Relaxed surfaces of SiSe (Pnma)

Miller indices refer to the conventional cell with roughly a = 10.6 Å, b = 3.6 Å, c = 4.5 Å. A slab's termination, or an adsorbate's site, needn't be the most stable one. Unless it was free, the lattice is the bulk crystal's, which may come from another functional.

A (110) slab (12 Se and 12 Si atoms), relaxed in r2SCAN+rVV10 with the first 10 atoms held:
24
Lattice="4.4631 0 0 0 11.1533 0 0 0 23.5251" pbc="T T F"
Se 0.129 5.575 9.694
Se 4.334 2.015 10.39
Si 3.988 7.849 10.479
Si 1.757 4.724 11.326
Se 2.103 10.558 11.414
Se 2.361 6.998 12.111
Si 2.706 1.678 12.199
Si 0.475 9.707 13.046
Se 0.129 4.387 13.135
Se 4.334 0.827 13.831
Se 4.401 3.222 6.825
Si 1.518 4.744 7.764
Si 3.832 9.964 7.795
Se 2.146 0.673 7.857
Si 2.953 2.842 8.578
Se 2.475 8.27 8.684
Si 0.665 11.046 9.568
Si 3.798 6.509 13.957
Se 1.988 9.285 14.841
Si 1.51 3.56 14.947
Se 2.317 5.729 15.668
Si 0.631 7.591 15.73
Si 2.945 1.659 15.761
Se 0.063 3.181 16.7

A (011) slab (16 Se and 16 Si atoms), relaxed in r2SCAN+rVV10 with the first 16 atoms held:
32
Lattice="5.7591 0 0 0 10.5427 0 0 0 23.9354" pbc="T T F"
Se 3.363 1.569 9.771
Se 0.483 3.703 9.771
Si 0.951 1.297 10.152
Si 3.831 3.974 10.152
Si 1.945 6.568 10.962
Si 4.824 9.246 10.962
Se 5.292 6.84 11.344
Se 2.413 8.974 11.344
Se 1.063 1.569 12.591
Se 3.942 3.703 12.591
Si 4.41 1.297 12.973
Si 1.531 3.974 12.973
Si 5.404 6.568 13.783
Si 2.524 9.246 13.783
Se 2.992 6.84 14.165
Se 0.112 8.974 14.165
Se 5.629 1.533 6.828
Se 2.75 3.739 6.828
Si 3.236 1.349 7.33
Si 0.356 3.922 7.33
Si 3.713 5.487 8.225
Si 0.834 10.327 8.225
Se 1.788 6.775 8.612
Se 4.668 9.04 8.612
Se 4.567 1.503 15.323
Se 1.687 3.768 15.323
Si 2.642 0.216 15.71
Si 5.521 5.055 15.71
Si 3.119 6.621 16.606
Si 0.24 9.193 16.606
Se 0.726 6.804 17.107
Se 3.605 9.01 17.107

A (301) slab (16 Se and 16 Si atoms), relaxed in r2SCAN+rVV10 with the first 12 atoms held:
32
Lattice="3.6397 0 0 0 17.0419 0 0 0 24.8086" pbc="T T F"
Se 2.73 4.188 10.796
Se 2.73 12.912 10.956
Se 0.91 1.115 11.092
Se 0.91 9.838 11.252
Si 0.91 14.359 11.749
Si 0.91 6.584 12.336
Si 2.73 10.949 12.472
Si 2.73 3.174 13.06
Se 2.73 7.695 13.557
Se 2.73 16.418 13.717
Se 0.91 4.621 13.853
Se 0.91 13.345 14.013
Se 0.91 13.812 7.824
Si 2.73 2.46 7.877
Se 2.73 0.224 7.959
Se 2.73 8.868 8.201
Se 0.91 5.672 8.404
Si 2.73 12.419 8.495
Si 0.91 10.344 8.83
Si 0.91 3.235 9.277
Si 2.73 6.562 9.838
Si 2.73 16.744 10.305
Si 0.91 0.789 14.504
Si 0.91 10.971 14.971
Si 2.73 14.298 15.531
Si 2.73 7.189 15.978
Si 0.91 5.114 16.314
Se 2.73 11.861 16.404
Se 0.91 8.665 16.608
Se 0.91 0.267 16.85
Si 0.91 15.072 16.931
Se 2.73 3.721 16.985

A (100) slab (4 Se and 4 Si atoms), relaxed in r2SCAN+rVV10 with the first 4 atoms held:
8
Lattice="3.6397 0 0 0 4.4631 0 0 0 21.8488" pbc="T T F"
Se 0.91 2.361 9.356
Si 2.73 3.988 9.627
Si 0.91 0.475 12.221
Se 2.73 2.103 12.493
Si 0.91 1.77 6.972
Se 2.73 0.141 7.21
Se 0.91 4.322 14.639
Si 2.73 2.693 14.877

A (011) slab (24 Se and 24 Si atoms), relaxed in r2SCAN+rVV10 with the first 16 atoms held:
48
Lattice="5.7591 0 0 0 10.5427 0 0 0 29.5768" pbc="T T F"
Se 1.063 1.569 12.591
Se 3.942 3.703 12.591
Si 4.41 1.297 12.973
Si 1.531 3.974 12.973
Si 5.404 6.568 13.783
Si 2.524 9.246 13.783
Se 2.992 6.84 14.165
Se 0.112 8.974 14.165
Se 4.522 1.569 15.412
Se 1.642 3.703 15.412
Si 2.11 1.297 15.794
Si 4.989 3.974 15.794
Si 3.103 6.568 16.604
Si 0.224 9.246 16.604
Se 0.692 6.84 16.985
Se 3.571 8.974 16.985
Se 5.694 1.541 6.815
Se 2.814 3.731 6.815
Si 3.3 1.348 7.311
Si 0.42 3.924 7.311
Si 3.769 5.466 8.24
Si 0.889 10.348 8.24
Se 1.821 6.731 8.556
Se 4.7 9.083 8.556
Se 3.387 1.641 9.765
Se 0.508 3.63 9.765
Si 1.025 1.314 10.192
Si 3.904 3.957 10.192
Si 1.926 6.532 10.899
Si 4.806 9.282 10.899
Se 5.276 6.864 11.344
Se 2.397 8.95 11.344
Se 2.237 1.593 18.233
Se 5.117 3.679 18.233
Si 5.587 1.261 18.678
Si 2.708 4.01 18.678
Si 0.73 6.586 19.385
Si 3.609 9.228 19.385
Se 4.126 6.913 19.812
Se 1.247 8.901 19.812
Se 5.693 1.46 21.021
Se 2.813 3.812 21.021
Si 3.745 0.194 21.337
Si 0.865 5.077 21.337
Si 4.214 6.619 22.266
Si 1.334 9.195 22.266
Se 1.82 6.812 22.762
Se 4.7 9.002 22.762
